Relaxed structures from a DFT study of Ti on Ga's site at the threading edge (a-type) dislocation in GaN (P63mc)

They can include metastable forms and reference structures, such as a clean host or a free molecule. Learned potentials proposed many of the starting structures, and made any amorphous part.

The defect in the dipole's cell (Ga339N340Ti, charge -1), relaxed in r2SCAN:
680
Lattice="27.1054 0 -0.0001 1.511 27.6512 -0.0001 0 0 10.3674" pbc="T T T"
Ga 4.122 4.734 -0.001
Ga 7.866 4.752 0
Ga 11.895 10.125 -0.001
Ga 10.526 13.118 -0.001
Ga 7.514 13.281 -0.001
Ga 12.075 15.858 0
Ga 2.897 15.969 0
Ga 9.044 16.009 0.002
Ga 5.969 16.05 0.001
Ga 13.678 18.604 -0.001
Ga 10.612 18.744 0.002
Ga 4.386 18.793 0.001
Ga 7.505 18.812 0.002
Ga 15.445 21.306 0.005
Ga 26.642 21.367 0.003
Ga 2.709 21.497 -0.001
Ga 9.103 21.544 0.001
Ga 12.287 21.453 0.001
Ga 5.906 21.56 0
Ga 21.018 23.639 0.001
Ga 17.503 23.894 0.001
Ga 14.121 24.09 0
Ga 10.798 24.234 -0.001
Ga 7.507 24.29 -0.001
Ga 15.934 26.659 0
Ga 12.547 26.843 0
Ga 2.451 26.851 -0.001
N 17.976 9.808 1.942
N 21.076 9.772 1.94
N 14.905 9.946 1.945
N 24.169 9.852 1.941
N 27.21 10.047 1.941
N 11.877 10.139 1.945
N 3.034 10.372 1.923
N 8.942 10.413 1.925
N 5.987 10.646 1.901
N 19.525 12.554 1.928
N 22.572 12.575 1.927
N 16.499 12.695 1.937
N 25.582 12.767 1.936
N 13.506 12.909 1.942
N 1.435 13.062 1.935
N 10.531 13.13 1.938
N 4.437 13.289 1.929
N 7.525 13.309 1.931
N 21.038 15.289 1.894
N 18.04 15.417 1.925
N 24.025 15.463 1.926
N 15.078 15.678 1.938
N 26.975 15.779 1.936
N 12.082 15.874 1.942
N 2.888 15.986 1.938
N 9.055 16.026 1.941
N 5.969 16.064 1.94
N 19.572 18.088 1.895
N 22.494 18.133 1.9
N 16.681 18.436 1.926
N 25.373 18.497 1.918
N 13.672 18.619 1.943
N 1.296 18.695 1.94
N 4.388 18.799 1.945
N 7.509 18.819 1.947
N 10.615 18.755 1.946
N 18.534 21.154 1.939
N 23.517 21.181 1.922
N 19.521 1.521 1.962
N 16.193 1.579 1.964
N 22.856 1.567 1.963
N 12.816 1.744 1.964
N 26.252 1.726 1.962
N 2.562 1.913 1.966
N 9.42 1.927 1.967
N 5.995 2.091 1.973
N 17.882 4.27 1.958
N 21.163 4.256 1.957
N 24.47 4.329 1.959
N 14.587 4.365 1.96
N 0.73 4.493 1.962
N 11.242 4.532 1.964
N 4.168 4.707 1.971
N 7.817 4.726 1.972
N 19.523 7.002 1.951
N 22.731 7.024 1.951
N 16.323 7.066 1.953
N 25.953 7.138 1.952
N 13.121 7.206 1.955
N 2.091 7.357 1.951
N 9.892 7.409 1.953
N 5.211 7.793 1.951
N 6.78 7.804 1.952
N 15.447 21.306 1.96
N 26.625 21.352 1.957
N 2.704 21.489 1.952
N 9.105 21.54 1.954
N 12.29 21.452 1.954
N 5.906 21.554 1.953
N 21.032 23.619 1.976
N 17.492 23.884 1.967
N 24.58 23.902 1.961
N 14.117 24.068 1.961
N 27.976 24.09 1.958
N 4.209 24.231 1.959
N 10.798 24.217 1.96
N 7.507 24.275 1.96
N 19.348 26.448 1.968
N 22.716 26.448 1.967
N 15.932 26.636 1.965
N 26.149 26.637 1.963
N 2.451 26.82 1.962
N 12.546 26.819 1.964
N 5.834 26.974 1.965
N 9.177 26.974 1.966
Ga 19.9 19.935 2.41
Ga 22.139 19.991 2.436
Ga 17.85 0.656 2.589
Ga 21.191 0.656 2.588
Ga 14.47 0.82 2.592
Ga 24.586 0.819 2.591
Ga 0.89 1.003 2.593
Ga 11.083 1.004 2.593
Ga 4.309 1.174 2.59
Ga 7.68 1.175 2.591
Ga 16.218 3.427 2.59
Ga 19.519 3.368 2.59
Ga 22.828 3.413 2.589
Ga 12.882 3.583 2.591
Ga 26.184 3.562 2.591
Ga 2.482 3.752 2.596
Ga 9.499 3.768 2.596
Ga 5.995 3.968 2.596
Ga 17.908 6.114 2.59
Ga 21.133 6.098 2.59
Ga 14.687 6.209 2.59
Ga 24.371 6.17 2.589
Ga 0.527 6.329 2.589
Ga 11.45 6.373 2.59
Ga 3.817 6.53 2.591
Ga 8.175 6.551 2.593
Ga 19.518 8.842 2.59
Ga 16.402 8.91 2.592
Ga 22.647 8.863 2.591
Ga 25.755 8.975 2.593
Ga 13.323 9.05 2.594
Ga 1.699 9.182 2.596
Ga 10.291 9.242 2.596
Ga 4.61 9.55 2.59
Ga 7.377 9.567 2.59
Ga 17.978 11.645 2.588
Ga 21.055 11.604 2.586
Ga 24.129 11.686 2.589
Ga 14.943 11.792 2.592
Ga 27.151 11.891 2.59
Ga 11.946 11.992 2.591
Ga 3.006 12.194 2.591
Ga 8.972 12.236 2.592
Ga 5.987 12.403 2.592
Ga 19.51 14.377 2.575
Ga 22.57 14.396 2.578
Ga 16.495 14.533 2.587
Ga 25.584 14.602 2.587
Ga 13.523 14.761 2.589
Ga 1.437 14.896 2.589
Ga 10.528 14.964 2.592
Ga 4.446 15.094 2.594
Ga 7.506 15.114 2.594
Ga 21.027 17.087 2.559
Ga 18.05 17.248 2.571
Ga 24.028 17.289 2.575
Ga 15.127 17.53 2.583
Ga 26.941 17.62 2.582
Ga 12.11 17.714 2.591
Ga 2.866 17.81 2.592
Ga 5.954 17.886 2.593
Ga 9.05 17.851 2.593
Ga 16.948 20.258 2.591
Ga 25.117 20.313 2.583
Ga 1.145 20.519 2.592
Ga 13.832 20.45 2.593
Ga 4.32 20.627 2.591
Ga 7.504 20.648 2.592
Ga 10.679 20.585 2.592
Ga 19.137 22.891 2.588
Ga 22.923 22.924 2.578
Ga 15.745 23.117 2.586
Ga 26.335 23.161 2.584
Ga 2.574 23.315 2.587
Ga 12.422 23.28 2.588
Ga 5.869 23.387 2.589
Ga 9.141 23.373 2.59
Ga 21.03 25.519 2.583
Ga 17.593 25.708 2.592
Ga 24.478 25.725 2.589
Ga 14.199 25.896 2.592
Ga 27.893 25.916 2.591
Ga 4.172 26.067 2.59
Ga 7.506 26.115 2.59
Ga 10.833 26.055 2.591
N 17.912 6.118 4.544
N 21.127 6.105 4.543
N 14.71 6.209 4.543
N 24.347 6.175 4.542
N 0.446 6.32 4.539
N 11.533 6.36 4.541
N 3.561 6.488 4.521
N 8.437 6.508 4.522
N 19.515 8.835 4.535
N 16.403 8.898 4.536
N 22.642 8.856 4.534
N 13.34 9.034 4.536
N 25.74 8.963 4.533
N 1.662 9.162 4.53
N 10.332 9.218 4.533
N 4.538 9.535 4.502
N 7.452 9.551 4.503
N 17.967 11.624 4.527
N 21.055 11.588 4.525
N 24.139 11.668 4.526
N 14.936 11.774 4.533
N 27.158 11.875 4.531
N 11.941 11.97 4.535
N 3.003 12.188 4.522
N 8.978 12.228 4.524
N 5.988 12.366 4.512
N 19.499 14.344 4.507
N 22.588 14.365 4.508
N 16.489 14.52 4.525
N 25.592 14.591 4.524
N 13.513 14.739 4.534
N 1.445 14.884 4.528
N 10.52 14.95 4.533
N 4.453 15.076 4.527
N 7.499 15.097 4.529
N 21.038 17.008 4.468
N 18.078 17.242 4.5
N 24 17.284 4.498
N 15.14 17.511 4.531
N 26.928 17.607 4.527
N 12.112 17.701 4.538
N 2.862 17.8 4.535
N 9.045 17.841 4.538
N 5.95 17.878 4.536
N 20.244 19.859 4.484
N 21.817 19.875 4.49
N 17.112 20.243 4.545
N 24.959 20.299 4.534
N 13.885 20.445 4.549
N 28.199 20.516 4.545
N 4.304 20.63 4.545
N 10.692 20.584 4.547
N 7.502 20.65 4.545
N 22.868 22.956 4.55
N 17.846 0.686 4.557
N 21.196 0.688 4.556
N 14.47 0.846 4.556
N 24.586 0.849 4.554
N 0.889 1.032 4.556
N 11.083 1.028 4.557
N 4.314 1.208 4.561
N 7.674 1.206 4.561
N 16.218 3.445 4.552
N 19.519 3.386 4.551
N 22.827 3.434 4.551
N 12.889 3.599 4.553
N 26.176 3.582 4.551
N 2.47 3.766 4.559
N 9.512 3.779 4.56
N 5.995 4.028 4.572
N 19.203 22.932 4.56
N 15.771 23.129 4.554
N 26.311 23.174 4.55
N 2.565 23.332 4.55
N 12.429 23.293 4.552
N 5.866 23.401 4.55
N 9.141 23.386 4.551
N 21.032 25.567 4.562
N 17.599 25.733 4.56
N 24.473 25.751 4.557
N 14.201 25.919 4.556
N 27.89 25.942 4.554
N 4.174 26.094 4.555
N 7.505 26.136 4.555
N 10.829 26.079 4.556
Ga 4.884 7.712 5.086
Ga 7.11 7.727 5.087
Ga 22.413 18.121 5.143
Ga 19.52 1.54 5.18
Ga 16.19 1.601 5.181
Ga 22.857 1.592 5.181
Ga 26.246 1.75 5.182
Ga 12.821 1.763 5.183
Ga 2.556 1.935 5.182
Ga 9.427 1.945 5.183
Ga 5.995 2.122 5.18
Ga 17.882 4.283 5.18
Ga 21.16 4.271 5.179
Ga 24.462 4.347 5.178
Ga 14.594 4.377 5.179
Ga 0.708 4.506 5.177
Ga 11.264 4.541 5.177
Ga 4.121 4.734 5.183
Ga 7.867 4.751 5.184
Ga 19.521 7.007 5.179
Ga 22.717 7.03 5.179
Ga 16.335 7.069 5.179
Ga 25.908 7.141 5.177
Ga 13.168 7.204 5.178
Ga 1.944 7.349 5.178
Ga 10.043 7.397 5.179
Ga 17.973 9.804 5.181
Ga 21.072 9.77 5.18
Ga 24.163 9.847 5.181
Ga 14.911 9.939 5.182
Ga 27.192 10.041 5.182
Ga 11.896 10.126 5.183
Ga 3.011 10.372 5.178
Ga 8.969 10.412 5.179
Ga 5.989 10.571 5.168
Ga 19.517 12.544 5.177
Ga 22.577 12.565 5.177
Ga 16.496 12.692 5.179
Ga 25.586 12.762 5.179
Ga 13.502 12.893 5.181
Ga 1.442 13.055 5.181
Ga 10.527 13.12 5.183
Ga 4.45 13.262 5.182
Ga 7.514 13.282 5.183
Ga 21.036 15.259 5.167
Ga 18.053 15.427 5.172
Ga 24.016 15.467 5.172
Ga 15.079 15.663 5.18
Ga 26.979 15.768 5.179
Ga 12.08 15.859 5.184
Ga 2.895 15.97 5.184
Ga 9.046 16.01 5.186
Ga 5.969 16.051 5.185
Ga 19.648 18.108 5.155
Ga 16.732 18.412 5.187
Ga 25.329 18.478 5.184
Ga 13.698 18.601 5.186
Ga 1.274 18.681 5.185
Ga 10.622 18.743 5.187
Ga 4.38 18.792 5.186
Ga 7.507 18.812 5.186
Ga 18.859 21.089 5.188
Ga 23.213 21.123 5.171
Ga 15.566 21.282 5.18
Ga 26.514 21.333 5.174
Ga 12.33 21.446 5.184
Ga 2.666 21.489 5.182
Ga 9.114 21.541 5.184
Ga 5.896 21.557 5.183
Ga 21.028 23.679 5.188
Ga 17.524 23.88 5.189
Ga 24.549 23.904 5.186
Ga 14.139 24.073 5.184
Ga 27.955 24.101 5.182
Ga 4.202 24.245 5.182
Ga 10.805 24.227 5.183
Ga 7.507 24.286 5.183
Ga 19.345 26.476 5.181
Ga 22.717 26.479 5.18
Ga 15.94 26.652 5.185
Ga 26.141 26.659 5.183
Ga 2.445 26.843 5.183
Ga 12.552 26.837 5.184
Ga 5.836 26.995 5.182
Ga 9.175 26.993 5.182
N 22.486 18.112 7.042
N 19.521 1.52 7.146
N 16.193 1.579 7.148
N 22.856 1.567 7.147
N 12.816 1.744 7.147
N 26.252 1.725 7.146
N 2.562 1.913 7.149
N 17.882 4.27 7.142
N 21.163 4.256 7.141
N 24.47 4.329 7.142
N 14.587 4.364 7.144
N 0.73 4.493 7.146
N 11.242 4.532 7.147
N 19.523 7.001 7.134
N 22.731 7.024 7.135
N 16.323 7.066 7.136
N 25.953 7.138 7.136
N 13.121 7.206 7.138
N 2.091 7.356 7.135
N 9.892 7.409 7.136
N 5.211 7.793 7.135
N 6.779 7.804 7.136
N 17.976 9.808 7.126
N 21.076 9.772 7.124
N 14.905 9.946 7.128
N 24.169 9.852 7.125
N 27.21 10.047 7.124
N 11.877 10.139 7.128
N 3.034 10.372 7.107
N 8.942 10.413 7.108
N 5.987 10.646 7.085
N 19.523 12.553 7.112
N 22.573 12.574 7.112
N 16.5 12.696 7.119
N 25.582 12.767 7.118
N 13.506 12.909 7.126
N 1.435 13.062 7.119
N 10.531 13.13 7.122
N 4.437 13.289 7.113
N 7.525 13.309 7.114
N 21.035 15.279 7.086
N 18.042 15.422 7.102
N 24.025 15.463 7.103
N 15.077 15.679 7.123
N 26.976 15.779 7.12
N 12.083 15.875 7.126
N 2.888 15.986 7.122
N 9.055 16.026 7.125
N 5.97 16.064 7.124
N 19.569 18.111 7.055
N 16.684 18.436 7.121
N 25.371 18.497 7.12
N 13.674 18.618 7.127
N 1.293 18.693 7.125
N 4.387 18.799 7.128
N 7.509 18.818 7.13
N 10.616 18.754 7.13
N 18.589 21.138 7.098
N 23.487 21.167 7.08
N 15.465 21.303 7.121
N 26.613 21.349 7.114
N 2.7 21.489 7.13
N 9.107 21.54 7.135
N 12.296 21.451 7.133
N 5.905 21.554 7.134
N 24.576 23.895 7.149
N 14.119 24.066 7.143
N 27.975 24.088 7.141
N 4.208 24.23 7.142
N 10.799 24.216 7.143
N 7.507 24.274 7.143
N 15.933 26.634 7.148
N 26.148 26.635 7.147
N 2.45 26.819 7.145
N 12.547 26.818 7.147
N 5.834 26.973 7.148
N 9.177 26.973 7.149
N 9.42 1.927 7.15
N 5.995 2.091 7.156
N 4.168 4.707 7.154
N 7.818 4.726 7.156
N 21.035 23.621 7.166
N 17.495 23.877 7.152
N 19.349 26.447 7.153
N 22.716 26.449 7.152
Ga 21.023 17.097 7.699
Ga 24.007 17.293 7.746
Ga 22.155 19.943 7.723
Ga 17.851 0.655 7.773
Ga 21.191 0.655 7.773
Ga 14.471 0.819 7.775
Ga 24.586 0.818 7.774
Ga 0.89 1.002 7.776
Ga 11.083 1.003 7.776
Ga 4.309 1.174 7.774
Ga 7.68 1.175 7.774
Ga 16.218 3.427 7.774
Ga 19.519 3.367 7.773
Ga 22.828 3.412 7.773
Ga 12.882 3.583 7.775
Ga 26.184 3.561 7.774
Ga 2.482 3.751 7.779
Ga 9.499 3.768 7.779
Ga 5.995 3.968 7.78
Ga 17.908 6.113 7.774
Ga 21.133 6.098 7.773
Ga 14.687 6.209 7.774
Ga 24.371 6.17 7.773
Ga 0.527 6.329 7.773
Ga 11.45 6.373 7.774
Ga 3.817 6.53 7.775
Ga 8.175 6.551 7.777
Ga 19.518 8.842 7.774
Ga 16.401 8.909 7.776
Ga 22.647 8.863 7.774
Ga 25.755 8.975 7.776
Ga 13.324 9.051 7.777
Ga 1.699 9.182 7.779
Ga 10.291 9.242 7.78
Ga 4.61 9.55 7.773
Ga 7.377 9.567 7.773
Ga 17.977 11.644 7.771
Ga 21.055 11.605 7.768
Ga 24.129 11.686 7.772
Ga 14.944 11.793 7.774
Ga 27.151 11.891 7.773
Ga 11.946 11.992 7.775
Ga 3.006 12.194 7.775
Ga 8.972 12.236 7.776
Ga 5.987 12.403 7.776
Ga 19.505 14.377 7.761
Ga 22.573 14.397 7.76
Ga 16.498 14.536 7.768
Ga 25.582 14.603 7.768
Ga 13.523 14.761 7.774
Ga 1.437 14.896 7.773
Ga 10.528 14.964 7.776
Ga 4.446 15.094 7.777
Ga 7.506 15.115 7.778
Ga 18.064 17.253 7.766
Ga 15.127 17.53 7.775
Ga 26.94 17.618 7.773
Ga 12.111 17.714 7.776
Ga 2.865 17.81 7.776
Ga 5.954 17.886 7.777
Ga 9.05 17.851 7.777
Ga 19.895 19.92 7.821
Ga 16.966 20.266 7.776
Ga 25.108 20.323 7.768
Ga 1.139 20.521 7.765
Ga 13.841 20.453 7.768
Ga 4.319 20.627 7.771
Ga 7.504 20.648 7.773
Ga 10.682 20.586 7.772
Ga 19.139 22.878 7.786
Ga 22.92 22.9 7.774
Ga 15.745 23.113 7.77
Ga 26.337 23.155 7.766
Ga 2.574 23.314 7.769
Ga 12.423 23.279 7.771
Ga 5.869 23.386 7.772
Ga 9.141 23.373 7.772
Ga 21.031 25.514 7.773
Ga 17.593 25.704 7.774
Ga 24.477 25.72 7.771
Ga 14.199 25.895 7.774
Ga 27.893 25.914 7.772
Ga 4.172 26.067 7.772
Ga 7.506 26.115 7.773
Ga 10.833 26.054 7.773
N 21.024 17.024 9.625
N 22.555 19.723 9.595
N 17.847 0.682 9.741
N 21.194 0.683 9.741
N 14.468 0.85 9.739
N 24.587 0.853 9.737
N 0.891 1.037 9.739
N 11.081 1.034 9.74
N 4.314 1.211 9.744
N 7.674 1.209 9.745
N 16.218 3.444 9.735
N 19.519 3.384 9.735
N 22.827 3.433 9.734
N 12.888 3.6 9.736
N 26.177 3.583 9.735
N 2.47 3.768 9.743
N 9.511 3.781 9.744
N 17.912 6.117 9.727
N 21.127 6.104 9.727
N 14.71 6.208 9.727
N 24.347 6.174 9.726
N 0.447 6.32 9.723
N 11.533 6.36 9.724
N 3.561 6.488 9.704
N 8.437 6.509 9.705
N 19.515 8.833 9.718
N 16.402 8.896 9.719
N 22.642 8.854 9.717
N 13.338 9.031 9.72
N 25.74 8.961 9.717
N 1.663 9.16 9.714
N 10.331 9.217 9.716
N 4.538 9.534 9.685
N 7.452 9.55 9.686
N 17.965 11.62 9.711
N 21.054 11.584 9.708
N 24.139 11.665 9.71
N 14.929 11.765 9.716
N 27.164 11.866 9.713
N 11.938 11.968 9.719
N 3.004 12.186 9.706
N 8.977 12.227 9.708
N 5.989 12.365 9.696
N 19.493 14.339 9.694
N 22.583 14.36 9.693
N 16.469 14.495 9.706
N 25.609 14.568 9.706
N 13.505 14.734 9.718
N 1.449 14.881 9.712
N 10.516 14.948 9.717
N 4.455 15.074 9.711
N 7.498 15.095 9.712
N 18.019 17.181 9.69
N 24.042 17.219 9.684
N 15.11 17.503 9.717
N 26.945 17.602 9.714
N 12.097 17.697 9.721
N 2.872 17.796 9.718
N 9.04 17.839 9.721
N 5.953 17.876 9.72
N 19.698 19.797 9.682
N 16.885 20.271 9.718
N 25.194 20.345 9.713
N 13.805 20.45 9.725
N 1.172 20.521 9.721
N 4.328 20.629 9.725
N 7.501 20.649 9.727
N 10.666 20.585 9.727
N 22.912 22.942 9.744
N 15.738 23.147 9.741
N 26.345 23.196 9.736
N 2.579 23.339 9.734
N 12.415 23.3 9.736
N 5.869 23.403 9.734
N 9.137 23.389 9.734
N 17.59 25.744 9.741
N 24.479 25.76 9.738
N 14.193 25.931 9.738
N 27.898 25.957 9.736
N 4.178 26.1 9.738
N 7.505 26.139 9.738
N 10.826 26.084 9.739
N 5.995 4.029 9.756
N 19.151 22.933 9.752
N 21.032 25.545 9.75
Ga 4.884 7.711 10.269
Ga 7.11 7.727 10.271
Ga 21.028 15.263 10.339
Ga 19.569 18.107 10.335
Ti 22.446 18.121 10.331
Ga 16.705 18.425 10.344
Ga 25.352 18.503 10.338
Ga 23.468 21.138 10.344
Ga 19.52 1.538 10.364
Ga 16.191 1.599 10.364
Ga 22.856 1.591 10.364
Ga 12.819 1.766 10.366
Ga 26.248 1.752 10.365
Ga 2.557 1.938 10.366
Ga 9.425 1.948 10.366
Ga 5.995 2.124 10.363
Ga 17.882 4.282 10.363
Ga 21.16 4.27 10.363
Ga 24.462 4.346 10.362
Ga 14.594 4.376 10.362
Ga 0.709 4.506 10.36
Ga 11.263 4.541 10.361
Ga 19.521 7.005 10.363
Ga 22.717 7.028 10.362
Ga 16.335 7.067 10.363
Ga 25.907 7.14 10.361
Ga 13.167 7.202 10.361
Ga 1.945 7.347 10.362
Ga 10.043 7.397 10.363
Ga 17.973 9.8 10.364
Ga 21.072 9.767 10.363
Ga 24.162 9.844 10.365
Ga 14.908 9.934 10.366
Ga 27.195 10.036 10.366
Ga 3.011 10.371 10.362
Ga 8.968 10.411 10.363
Ga 5.989 10.571 10.351
Ga 19.516 12.539 10.36
Ga 22.574 12.56 10.36
Ga 16.488 12.678 10.363
Ga 25.593 12.748 10.364
Ga 13.499 12.89 10.364
Ga 1.443 13.053 10.363
Ga 4.451 13.261 10.366
Ga 18.027 15.398 10.358
Ga 24.034 15.424 10.362
Ga 15.072 15.66 10.36
Ga 26.981 15.765 10.361
Ga 1.289 18.685 10.365
Ga 18.621 21.086 10.354
Ga 24.571 23.919 10.364
Ga 27.974 24.121 10.365
Ga 4.209 24.252 10.366
Ga 19.345 26.468 10.363
Ga 22.716 26.471 10.363
Ga 26.145 26.665 10.366
Ga 5.838 26.999 10.366
Ga 9.174 26.997 10.366
